Relaxed structures from a DFT study of the (41-54) twin boundary in hcp Ru

They can include metastable forms and reference structures, such as a clean host or a free molecule. Learned potentials proposed many of the starting structures, and made any amorphous part.

One form of the boundary (Ru108), relaxed in r2SCAN:
108
Lattice="5.0477 0 0 0.7019 11.6047 0 0 0 25.4654" pbc="T T T"
Ru 0.554 2.878 0.111
Ru 2.345 4.818 0.106
Ru 4.876 5.473 0.589
Ru 1.607 7.426 0.632
Ru 4.124 8.044 1.09
Ru 0.881 9.964 1.083
Ru 4.539 0.87 1.511
Ru 3.402 10.56 1.569
Ru 3.784 3.501 1.944
Ru 2.024 1.525 1.95
Ru 1.257 4.145 2.401
Ru 3.065 6.06 2.379
Ru 0.534 6.656 2.89
Ru 2.322 8.609 3.007
Ru 4.883 9.273 3.441
Ru 1.622 11.154 3.447
Ru 0.211 2.124 3.657
Ru 3.432 0.097 3.855
Ru 2.712 2.736 4.179
Ru 4.454 4.749 4.285
Ru 1.963 5.409 4.623
Ru 3.806 7.3 4.647
Ru 1.664 0.812 5.807
Ru 4.192 1.505 5.804
Ru 0.871 3.323 5.812
Ru 5.536 10.485 5.798
Ru 1.278 7.771 5.946
Ru 3.02 9.753 6.145
Ru 1.976 5.349 7.029
Ru 3.797 7.215 6.963
Ru 4.457 4.699 7.358
Ru 2.709 2.715 7.45
Ru 3.425 0.095 7.76
Ru 0.204 2.097 7.965
Ru 4.858 9.225 8.125
Ru 1.626 11.127 8.162
Ru 2.316 8.591 8.565
Ru 0.537 6.637 8.718
Ru 1.251 4.109 9.24
Ru 3.066 6.028 9.265
Ru 2.015 1.492 9.666
Ru 3.779 3.468 9.688
Ru 4.528 0.849 10.122
Ru 3.399 10.532 10.051
Ru 4.116 8.02 10.532
Ru 0.88 9.925 10.517
Ru 4.871 5.439 11.04
Ru 1.594 7.387 11.007
Ru 0.542 2.849 11.512
Ru 2.339 4.789 11.524
Ru 1.259 0.287 11.966
Ru 3.065 2.22 11.974
Ru 2.672 9.347 12.378
Ru 4.489 11.276 12.386
Ru 3.405 6.787 12.839
Ru 5.196 8.727 12.843
Ru 0.873 6.131 13.321
Ru 4.142 4.178 13.364
Ru 4.868 1.641 13.816
Ru 1.625 3.561 13.823
Ru 1.21 10.734 14.244
Ru 2.348 1.045 14.302
Ru 1.966 8.104 14.677
Ru 3.725 10.079 14.683
Ru 2.684 5.545 15.112
Ru 4.493 7.46 15.133
Ru 5.216 4.949 15.623
Ru 3.427 2.995 15.74
Ru 4.128 0.45 16.179
Ru 0.867 2.332 16.173
Ru 5.539 9.481 16.39
Ru 2.318 11.508 16.588
Ru 3.037 8.869 16.912
Ru 1.296 6.855 17.017
Ru 1.944 4.304 17.38
Ru 3.787 6.195 17.356
Ru 0.214 1.119 18.53
Ru 4.879 8.281 18.545
Ru 1.557 10.1 18.537
Ru 4.086 10.793 18.54
Ru 4.472 3.833 18.679
Ru 2.73 1.852 18.878
Ru 1.953 4.39 19.696
Ru 3.774 6.255 19.762
Ru 1.292 6.906 20.091
Ru 3.041 8.889 20.183
Ru 2.325 11.51 20.493
Ru 5.546 9.508 20.698
Ru 4.123 0.478 20.895
Ru 0.892 2.379 20.858
Ru 3.434 3.013 21.298
Ru 5.213 4.968 21.451
Ru 2.684 5.577 21.997
Ru 4.499 7.496 21.973
Ru 1.971 8.137 22.42
Ru 3.735 10.113 22.399
Ru 2.35 1.073 22.784
Ru 1.222 10.755 22.855
Ru 4.869 1.679 23.25
Ru 1.634 3.585 23.264
Ru 4.156 4.218 23.74
Ru 0.879 6.166 23.773
Ru 5.207 8.755 24.245
Ru 3.41 6.816 24.256
Ru 2.684 9.385 24.706
Ru 4.491 11.318 24.699
Ru 1.26 0.329 25.119
Ru 3.078 2.258 25.111

One form of the boundary (Ru104), relaxed in r2SCAN:
104
Lattice="5.0477 0 0 0.7019 11.6047 0 0 0 24.5416" pbc="T T T"
Ru 4.471 7.005 0.476
Ru 1.217 8.939 0.478
Ru 3.747 9.565 0.921
Ru 5.579 11.495 0.933
Ru 2.341 0.517 1.396
Ru 4.135 2.47 1.37
Ru 1.617 3.115 1.81
Ru 3.426 5.033 1.839
Ru 0.89 5.665 2.304
Ru 2.657 7.606 2.305
Ru 5.185 8.23 2.789
Ru 1.964 10.126 2.81
Ru 0.531 1.14 3.162
Ru 4.454 10.705 3.242
Ru 3.037 1.753 3.699
Ru 4.85 3.685 3.672
Ru 2.333 4.28 4.124
Ru 4.121 6.259 4.07
Ru 1.591 6.891 4.59
Ru 3.417 8.766 4.802
Ru 0.881 9.351 5.141
Ru 2.698 11.252 5.173
Ru 4.542 0.368 5.266
Ru 1.171 2.389 5.591
Ru 0.554 4.965 5.891
Ru 3.753 3.201 6.021
Ru 3.136 5.678 6.294
Ru 2.94 1.121 7.005
Ru 4.417 10.194 7.074
Ru 5.184 7.591 7.233
Ru 0.529 0.579 7.438
Ru 1.909 9.585 7.555
Ru 2.685 7.101 8.14
Ru 0.993 5.072 8.199
Ru 1.606 2.595 8.606
Ru 3.503 4.408 8.577
Ru 4.136 1.937 9.126
Ru 3.076 11.502 9.122
Ru 3.771 9.015 9.453
Ru 5.596 10.883 9.516
Ru 4.556 6.427 9.9
Ru 1.23 8.387 9.891
Ru 2.048 5.846 10.433
Ru 5.242 3.904 10.453
Ru 0.932 1.318 10.89
Ru 2.717 3.277 10.909
Ru 3.445 0.689 11.356
Ru 2.333 10.333 11.366
Ru 3.071 7.801 11.772
Ru 4.856 9.722 11.812
Ru 0.541 7.167 12.237
Ru 3.801 5.246 12.265
Ru 4.533 2.666 12.749
Ru 1.279 4.6 12.747
Ru 0.17 0.11 13.203
Ru 2.003 2.04 13.192
Ru 1.614 9.135 13.641
Ru 3.409 11.088 13.667
Ru 2.323 6.572 14.11
Ru 4.132 8.49 14.081
Ru 3.093 3.998 14.576
Ru 4.86 5.94 14.574
Ru 3.785 1.479 15.081
Ru 0.565 3.375 15.059
Ru 5.219 10.465 15.433
Ru 1.295 0.9 15.513
Ru 0.9 7.92 15.943
Ru 2.713 9.851 15.969
Ru 1.629 5.346 16.341
Ru 3.416 7.325 16.395
Ru 4.158 4.713 16.86
Ru 2.332 2.839 17.072
Ru 3.052 0.353 17.444
Ru 4.869 2.254 17.412
Ru 1.208 11.236 17.537
Ru 4.579 9.216 17.861
Ru 5.195 6.639 18.162
Ru 1.996 8.404 18.292
Ru 2.613 5.927 18.565
Ru 1.333 1.411 19.345
Ru 2.809 10.483 19.275
Ru 0.566 4.013 19.504
Ru 5.221 11.026 19.709
Ru 3.841 2.02 19.826
Ru 3.064 4.504 20.411
Ru 4.757 6.533 20.47
Ru 2.246 7.197 20.847
Ru 4.144 9.01 20.876
Ru 2.674 0.102 21.393
Ru 1.614 9.668 21.396
Ru 1.979 2.59 21.724
Ru 0.154 0.722 21.787
Ru 4.52 3.218 22.162
Ru 1.193 5.177 22.17
Ru 3.701 5.759 22.704
Ru 0.508 7.701 22.724
Ru 3.032 8.327 23.179
Ru 4.818 10.287 23.161
Ru 3.416 1.271 23.637
Ru 2.304 10.916 23.627
Ru 2.679 3.803 24.043
Ru 0.894 1.883 24.083
Ru 5.209 4.438 24.508
Ru 1.948 6.359 24.536

One form of the boundary (Ru206), relaxed in r2SCAN:
206
Lattice="10.0955 0 0 0.7019 11.6047 0 0 0 24.3451" pbc="T T T"
Ru 1.32 5.268 0.211
Ru 6.383 5.27 0.206
Ru 3.105 7.191 0.232
Ru 8.16 7.198 0.229
Ru 0.588 7.837 0.701
Ru 5.646 7.829 0.686
Ru 2.379 9.751 0.659
Ru 7.441 9.752 0.662
Ru 0.963 0.726 1.144
Ru 6.007 0.718 1.117
Ru 4.907 10.36 1.095
Ru 9.973 10.386 1.164
Ru 8.555 1.348 1.603
Ru 3.5 1.354 1.6
Ru 0.248 3.293 1.581
Ru 5.306 3.305 1.574
Ru 2.771 3.912 2.031
Ru 4.614 5.87 2.018
Ru 9.666 5.886 2.03
Ru 7.847 3.91 2.063
Ru 2.073 6.467 2.571
Ru 7.12 6.454 2.557
Ru 3.803 8.423 2.553
Ru 8.841 8.409 2.58
Ru 3.1 10.893 2.941
Ru 1.285 9.04 3.016
Ru 6.332 9.042 3.005
Ru 8.154 10.925 2.954
Ru 5.642 11.522 3.324
Ru 1.637 1.976 3.449
Ru 6.706 1.955 3.355
Ru 10.699 11.55 3.423
Ru 4.188 2.634 3.875
Ru 1.036 4.42 3.87
Ru 6.081 4.44 3.887
Ru 9.27 2.589 3.984
Ru 3.571 5.118 4.248
Ru 8.62 5.125 4.24
Ru 5.23 7.139 4.312
Ru 10.277 7.157 4.369
Ru 4.45 9.593 4.908
Ru 9.5 9.617 4.893
Ru 3.054 0.601 4.985
Ru 8.158 0.584 5.048
Ru 2.652 7.625 5.305
Ru 7.719 7.59 5.251
Ru 5.466 1.096 5.447
Ru 1.888 10.175 5.366
Ru 6.938 10.186 5.37
Ru 1.125 2.966 6.079
Ru 0.568 5.583 6.109
Ru 5.612 5.654 6.128
Ru 6.245 3.184 6.378
Ru 2.976 4.865 6.493
Ru 8.082 4.939 6.514
Ru 3.626 2.377 6.792
Ru 8.758 2.352 6.812
Ru 1.863 0.457 7.019
Ru 7.051 0.349 7.165
Ru 5.165 11.237 7.249
Ru 10.235 11.289 7.199
Ru 3.384 9.348 7.287
Ru 8.427 9.343 7.288
Ru 0.873 8.746 7.515
Ru 5.912 8.727 7.526
Ru 4.055 6.859 7.783
Ru 9.124 6.871 7.783
Ru 4.801 4.249 8.259
Ru 9.864 4.261 8.261
Ru 1.541 6.226 8.309
Ru 6.597 6.234 8.33
Ru 0.428 1.71 8.69
Ru 5.52 1.731 8.687
Ru 2.282 3.639 8.709
Ru 7.336 3.642 8.701
Ru 1.908 10.698 9.103
Ru 2.995 1.097 9.178
Ru 6.934 10.662 9.157
Ru 8.058 1.118 9.262
Ru 2.604 8.203 9.593
Ru 7.667 8.208 9.596
Ru 4.435 10.097 9.589
Ru 9.506 10.114 9.561
Ru 3.36 5.639 10.073
Ru 8.423 5.627 10.068
Ru 5.127 7.582 10.078
Ru 10.185 7.584 10.078
Ru 0.849 5.003 10.544
Ru 5.902 5.006 10.547
Ru 4.069 3.07 10.551
Ru 9.146 3.092 10.582
Ru 4.815 0.493 10.979
Ru 9.874 0.493 11.004
Ru 1.558 2.438 11.007
Ru 6.601 2.45 11.006
Ru 3.007 11.463 11.441
Ru 1.179 9.545 11.452
Ru 6.225 9.531 11.464
Ru 8.055 11.458 11.457
Ru 1.892 6.981 11.913
Ru 6.947 6.977 11.902
Ru 3.685 8.914 11.907
Ru 8.748 8.917 11.906
Ru 2.638 4.407 12.402
Ru 7.692 4.414 12.405
Ru 4.415 6.335 12.379
Ru 9.477 6.336 12.383
Ru 3.356 1.853 12.835
Ru 8.418 1.854 12.832
Ru 5.151 3.776 12.859
Ru 10.21 3.767 12.874
Ru 0.825 1.218 13.337
Ru 5.891 1.245 13.267
Ru 4.79 10.887 13.289
Ru 9.835 10.879 13.316
Ru 5.492 8.299 13.746
Ru 10.549 8.312 13.753
Ru 2.242 10.257 13.776
Ru 7.298 10.251 13.773
Ru 1.131 5.719 14.203
Ru 6.183 5.735 14.191
Ru 2.95 7.694 14.235
Ru 8.027 7.693 14.203
Ru 6.995 3.181 14.726
Ru 8.725 5.138 14.743
Ru 3.677 5.151 14.729
Ru 1.956 3.195 14.752
Ru 2.644 0.68 15.127
Ru 7.697 0.712 15.114
Ru 4.466 2.563 15.177
Ru 9.512 2.564 15.188
Ru 5.155 0.083 15.497
Ru 4.091 9.65 15.527
Ru 0.098 0.055 15.595
Ru 9.16 9.629 15.621
Ru 9.761 7.184 16.042
Ru 6.609 8.971 16.048
Ru 4.716 7.165 16.06
Ru 1.528 9.016 16.156
Ru 2.178 6.48 16.413
Ru 7.226 6.486 16.421
Ru 0.52 4.448 16.541
Ru 5.567 4.466 16.484
Ru 1.298 1.988 17.065
Ru 6.348 2.012 17.08
Ru 2.64 11.02 17.22
Ru 7.743 11.004 17.157
Ru 3.078 4.015 17.424
Ru 3.86 1.419 17.542
Ru 8.909 1.43 17.539
Ru 8.146 3.98 17.478
Ru 5.331 10.509 17.619
Ru 5.186 5.951 18.301
Ru 10.229 6.021 18.281
Ru 9.672 8.639 18.251
Ru 4.552 8.421 18.551
Ru 2.716 6.666 18.687
Ru 7.821 6.74 18.665
Ru 7.172 9.227 18.964
Ru 2.04 9.253 18.984
Ru 8.934 11.148 19.191
Ru 3.746 11.256 19.337
Ru 0.562 0.315 19.371
Ru 5.632 0.368 19.422
Ru 2.37 2.262 19.461
Ru 7.414 2.257 19.459
Ru 4.885 2.878 19.699
Ru 9.924 2.859 19.687
Ru 1.674 4.733 19.956
Ru 6.742 4.745 19.955
Ru 0.933 7.344 20.433
Ru 5.996 7.356 20.431
Ru 4.201 5.371 20.503
Ru 9.256 5.378 20.482
Ru 3.462 7.962 20.873
Ru 8.515 7.966 20.881
Ru 5.277 9.873 20.86
Ru 10.369 9.895 20.862
Ru 3.863 0.943 21.33
Ru 8.89 0.907 21.275
Ru 2.739 10.487 21.434
Ru 7.803 10.508 21.351
Ru 1.292 1.491 21.733
Ru 6.363 1.508 21.762
Ru 3.13 3.397 21.769
Ru 8.193 3.401 21.765
Ru 2.375 5.978 22.24
Ru 7.438 5.965 22.245
Ru 0.613 4.021 22.251
Ru 5.67 4.023 22.251
Ru 4.896 6.599 22.719
Ru 9.948 6.602 22.716
Ru 6.728 8.535 22.724
Ru 1.652 8.513 22.755
Ru 4.196 9.155 23.179
Ru 9.239 9.167 23.18
Ru 0.923 11.112 23.177
Ru 5.982 11.112 23.151
Ru 2.742 0.147 23.629
Ru 7.791 0.141 23.613
Ru 4.573 2.074 23.637
Ru 9.619 2.06 23.625
Ru 2.05 2.688 24.079
Ru 7.112 2.691 24.08
Ru 3.85 4.627 24.074
Ru 8.905 4.623 24.086

One form of the boundary (Ru106), relaxed in r2SCAN:
106
Lattice="5.0477 0 0 0.7019 11.6047 0 0 0 25.0489" pbc="T T T"
Ru 1.758 3.972 0.095
Ru 3.567 5.909 0.114
Ru 1.043 6.548 0.593
Ru 2.811 8.484 0.568
Ru 5.339 9.126 1.018
Ru 2.102 11.028 1.019
Ru 3.932 0.063 1.51
Ru 0.669 2.011 1.497
Ru 3.212 2.636 1.978
Ru 5.021 4.569 1.956
Ru 2.504 5.167 2.439
Ru 4.314 7.169 2.368
Ru 1.769 7.753 2.905
Ru 3.502 9.702 2.909
Ru 2.095 0.598 3.294
Ru 0.992 10.326 3.35
Ru 4.666 1.226 3.749
Ru 1.346 3.24 3.845
Ru 0.739 5.714 4.233
Ru 3.925 3.885 4.344
Ru 3.277 6.422 4.567
Ru 4.911 8.445 4.682
Ru 2.854 1.842 5.347
Ru 4.137 10.874 5.251
Ru 2.323 8.905 5.599
Ru 1.556 11.466 5.675
Ru 0.721 4.248 6.434
Ru 5.195 6.859 6.427
Ru 2.552 6.161 6.771
Ru 3.26 3.654 7.08
Ru 1.444 1.755 7.274
Ru 4.031 0.976 7.496
Ru 2.994 10.629 7.594
Ru 5.524 10.007 7.717
Ru 3.635 8.146 8.045
Ru 4.364 5.536 8.529
Ru 1.112 7.514 8.595
Ru 5.054 3.001 8.95
Ru 1.839 4.911 8.953
Ru 0.793 0.377 9.357
Ru 2.557 2.378 9.445
Ru 4.033 11.394 9.832
Ru 2.186 9.497 9.864
Ru 2.933 6.91 10.324
Ru 4.711 8.868 10.35
Ru 3.629 4.355 10.822
Ru 0.411 6.29 10.799
Ru 4.387 1.777 11.238
Ru 1.109 3.713 11.27
Ru 1.868 1.142 11.685
Ru 0.748 10.823 11.721
Ru 1.479 8.262 12.177
Ru 3.273 10.199 12.184
Ru 2.182 5.696 12.639
Ru 3.992 7.633 12.62
Ru 2.939 3.12 13.093
Ru 4.707 5.057 13.118
Ru 3.647 0.577 13.544
Ru 0.411 2.478 13.542
Ru 5.081 9.594 14.022
Ru 1.817 11.541 14.035
Ru 0.729 7.036 14.48
Ru 2.538 8.968 14.502
Ru 1.436 4.436 14.892
Ru 3.245 6.438 14.963
Ru 2.248 1.903 15.433
Ru 3.981 3.852 15.429
Ru 3.655 11.007 15.818
Ru 4.758 1.279 15.875
Ru 1.083 10.379 16.273
Ru 4.404 8.365 16.37
Ru 5.011 5.891 16.757
Ru 1.824 7.72 16.868
Ru 2.473 5.183 17.092
Ru 0.838 3.159 17.206
Ru 1.613 0.731 17.776
Ru 2.896 9.763 17.871
Ru 3.427 2.7 18.124
Ru 4.194 0.139 18.199
Ru 0.555 4.746 18.952
Ru 5.029 7.357 18.958
Ru 3.198 5.444 19.295
Ru 2.489 7.951 19.604
Ru 4.306 9.85 19.798
Ru 1.718 10.628 20.021
Ru 2.755 0.976 20.119
Ru 0.226 1.598 20.242
Ru 2.114 3.459 20.569
Ru 4.638 4.09 21.12
Ru 1.385 6.068 21.054
Ru 3.911 6.694 21.477
Ru 0.695 8.603 21.475
Ru 4.957 11.227 21.882
Ru 3.193 9.227 21.97
Ru 1.716 0.211 22.357
Ru 3.564 2.108 22.389
Ru 2.816 4.694 22.848
Ru 1.039 2.737 22.874
Ru 5.339 5.315 23.324
Ru 2.121 7.249 23.347
Ru 4.641 7.891 23.795
Ru 1.363 9.828 23.763
Ru 5.002 0.782 24.245
Ru 3.882 10.462 24.21
Ru 2.477 1.406 24.709
Ru 4.271 3.343 24.702

The cleaved cell (Ru108, net moment 1.1 μB), relaxed in r2SCAN with forces of up to 0.14 eV/Å left:
108
Lattice="5.0477 0 0 0.7019 11.6047 0 0 0 38.4654" pbc="T T F"
Ru 4.165 1.353 7.002
Ru 0.934 3.258 7.053
Ru 1.642 0.78 7.405
Ru 5.605 10.477 7.46
Ru 3.035 9.794 7.845
Ru 1.272 7.9 7.886
Ru 2.004 5.329 8.29
Ru 3.741 7.226 8.297
Ru 2.72 2.727 8.728
Ru 4.511 4.645 8.672
Ru 3.457 0.16 9.193
Ru 0.183 2.094 9.175
Ru 4.883 9.213 9.626
Ru 1.629 11.142 9.635
Ru 0.549 6.632 10.056
Ru 2.349 8.577 10.064
Ru 1.265 4.1 10.54
Ru 3.075 6.018 10.557
Ru 1.994 1.528 11.034
Ru 3.786 3.461 11.018
Ru 4.52 0.885 11.508
Ru 3.41 10.561 11.499
Ru 4.138 7.997 11.942
Ru 0.889 9.933 11.959
Ru 4.867 5.431 12.402
Ru 1.612 7.364 12.39
Ru 0.545 2.868 12.865
Ru 2.341 4.781 12.868
Ru 1.266 0.31 13.349
Ru 3.073 2.232 13.338
Ru 2.686 9.341 13.778
Ru 4.494 11.287 13.786
Ru 3.413 6.767 14.218
Ru 5.21 8.719 14.237
Ru 4.145 4.184 14.728
Ru 0.881 6.124 14.698
Ru 4.875 1.649 15.195
Ru 1.631 3.564 15.19
Ru 1.22 10.738 15.633
Ru 2.353 1.048 15.677
Ru 1.974 8.096 16.065
Ru 3.732 10.077 16.068
Ru 2.691 5.538 16.493
Ru 4.5 7.451 16.515
Ru 5.226 4.946 16.996
Ru 3.432 2.997 17.109
Ru 4.14 0.45 17.55
Ru 0.877 2.331 17.545
Ru 5.544 9.476 17.769
Ru 2.33 11.515 17.97
Ru 3.043 8.863 18.3
Ru 1.303 6.848 18.4
Ru 3.8 6.186 18.737
Ru 1.947 4.299 18.756
Ru 0.202 1.123 19.908
Ru 4.886 8.283 19.924
Ru 1.557 10.108 19.915
Ru 4.085 10.793 19.922
Ru 4.475 3.838 20.116
Ru 2.716 1.856 20.258
Ru 1.953 4.392 21.079
Ru 3.76 6.269 21.144
Ru 1.283 6.91 21.476
Ru 3.038 8.893 21.558
Ru 2.318 11.513 21.874
Ru 5.54 9.511 22.075
Ru 0.882 2.385 22.242
Ru 4.117 0.484 22.278
Ru 3.424 3.015 22.683
Ru 5.198 4.964 22.821
Ru 2.671 5.58 23.374
Ru 4.493 7.499 23.35
Ru 1.962 8.138 23.798
Ru 3.729 10.117 23.779
Ru 2.341 1.079 24.167
Ru 1.217 10.763 24.236
Ru 4.858 1.686 24.628
Ru 1.622 3.589 24.649
Ru 4.142 4.23 25.123
Ru 0.871 6.17 25.158
Ru 3.404 6.816 25.637
Ru 5.198 8.756 25.62
Ru 2.681 9.396 26.073
Ru 4.481 11.332 26.066
Ru 1.252 0.352 26.499
Ru 3.063 2.269 26.487
Ru 0.532 2.893 26.954
Ru 2.334 4.813 26.952
Ru 4.855 5.468 27.435
Ru 1.595 7.415 27.462
Ru 4.124 8.053 27.939
Ru 0.891 9.975 27.912
Ru 4.517 0.921 28.395
Ru 3.413 10.587 28.408
Ru 2 1.553 28.829
Ru 3.79 3.479 28.823
Ru 1.273 4.108 29.267
Ru 3.045 6.04 29.292
Ru 0.532 6.675 29.743
Ru 2.325 8.599 29.801
Ru 4.866 9.289 30.181
Ru 1.563 11.18 30.169
Ru 3.439 0.249 30.575
Ru 0.156 2.14 30.616
Ru 2.723 2.817 30.998
Ru 4.503 4.726 31.059
Ru 3.793 7.207 31.41
Ru 1.977 5.291 31.463

The cleaved cell (Ru108, net moment 1.2 μB), relaxed in r2SCAN:
108
Lattice="5.0477 0 0 0.7019 11.6047 0 0 0 38.4654" pbc="T T F"
Ru 2.732 6.432 6.804
Ru 3.489 3.99 7.242
Ru 5.291 5.872 7.209
Ru 0.925 3.32 7.63
Ru 4.217 1.406 7.678
Ru 1.653 0.761 8.072
Ru 5.647 10.45 8.128
Ru 1.308 7.892 8.496
Ru 3.077 9.784 8.512
Ru 3.814 7.247 8.913
Ru 2.073 5.276 8.978
Ru 2.768 2.726 9.42
Ru 4.58 4.657 9.403
Ru 3.5 0.162 9.849
Ru 0.241 2.094 9.855
Ru 4.897 9.206 10.312
Ru 1.676 11.141 10.294
Ru 0.578 6.653 10.791
Ru 2.38 8.583 10.778
Ru 1.308 4.073 11.288
Ru 3.11 6.017 11.258
Ru 2.034 1.513 11.732
Ru 3.836 3.442 11.735
Ru 4.556 0.883 12.184
Ru 3.454 10.558 12.18
Ru 4.182 7.994 12.632
Ru 0.933 9.929 12.642
Ru 4.909 5.423 13.094
Ru 1.651 7.362 13.086
Ru 0.586 2.855 13.569
Ru 2.387 4.783 13.57
Ru 1.304 0.301 14.034
Ru 3.113 2.224 14.034
Ru 2.728 9.339 14.472
Ru 4.535 11.282 14.475
Ru 3.454 6.769 14.92
Ru 5.248 8.718 14.926
Ru 4.185 4.179 15.432
Ru 0.924 6.119 15.394
Ru 4.914 1.644 15.885
Ru 1.671 3.561 15.885
Ru 1.261 10.737 16.323
Ru 2.394 1.047 16.368
Ru 2.013 8.094 16.757
Ru 3.774 10.077 16.76
Ru 2.735 5.538 17.191
Ru 4.542 7.453 17.213
Ru 5.269 4.948 17.693
Ru 3.474 2.997 17.801
Ru 4.179 0.452 18.246
Ru 0.921 2.332 18.231
Ru 5.585 9.479 18.462
Ru 2.368 11.516 18.661
Ru 3.08 8.869 18.995
Ru 1.345 6.852 19.1
Ru 3.841 6.188 19.436
Ru 1.989 4.298 19.454
Ru 0.24 1.136 20.6
Ru 4.924 8.293 20.618
Ru 1.596 10.119 20.608
Ru 4.125 10.805 20.616
Ru 4.507 3.853 20.831
Ru 2.755 1.867 20.955
Ru 1.985 4.412 21.774
Ru 3.784 6.285 21.842
Ru 1.312 6.923 22.171
Ru 3.07 8.905 22.252
Ru 2.353 11.53 22.563
Ru 5.573 9.529 22.766
Ru 0.914 2.403 22.937
Ru 4.149 0.502 22.967
Ru 3.457 3.034 23.379
Ru 5.228 4.985 23.52
Ru 4.524 7.515 24.049
Ru 2.699 5.596 24.079
Ru 1.991 8.151 24.496
Ru 3.761 10.131 24.469
Ru 2.375 1.105 24.86
Ru 1.249 10.784 24.922
Ru 4.893 1.713 25.32
Ru 1.65 3.611 25.351
Ru 4.169 4.254 25.828
Ru 0.902 6.187 25.855
Ru 3.43 6.831 26.328
Ru 5.232 8.777 26.31
Ru 4.514 11.356 26.741
Ru 2.711 9.412 26.756
Ru 1.283 0.372 27.168
Ru 3.099 2.299 27.193
Ru 0.563 2.931 27.67
Ru 2.36 4.848 27.689
Ru 4.877 5.479 28.16
Ru 1.646 7.426 28.191
Ru 4.175 8.053 28.639
Ru 0.917 9.989 28.623
Ru 4.562 0.945 29.064
Ru 3.445 10.62 29.056
Ru 2.053 1.562 29.49
Ru 3.797 3.526 29.557
Ru 1.292 4.172 29.97
Ru 3.053 6.062 29.96
Ru 0.573 6.73 30.351
Ru 2.326 8.654 30.409
Ru 4.89 9.304 30.802
Ru 1.605 11.216 30.845
Ru 3.465 0.285 31.229
Ru 0.224 2.157 31.262
Ru 2.709 2.722 31.662
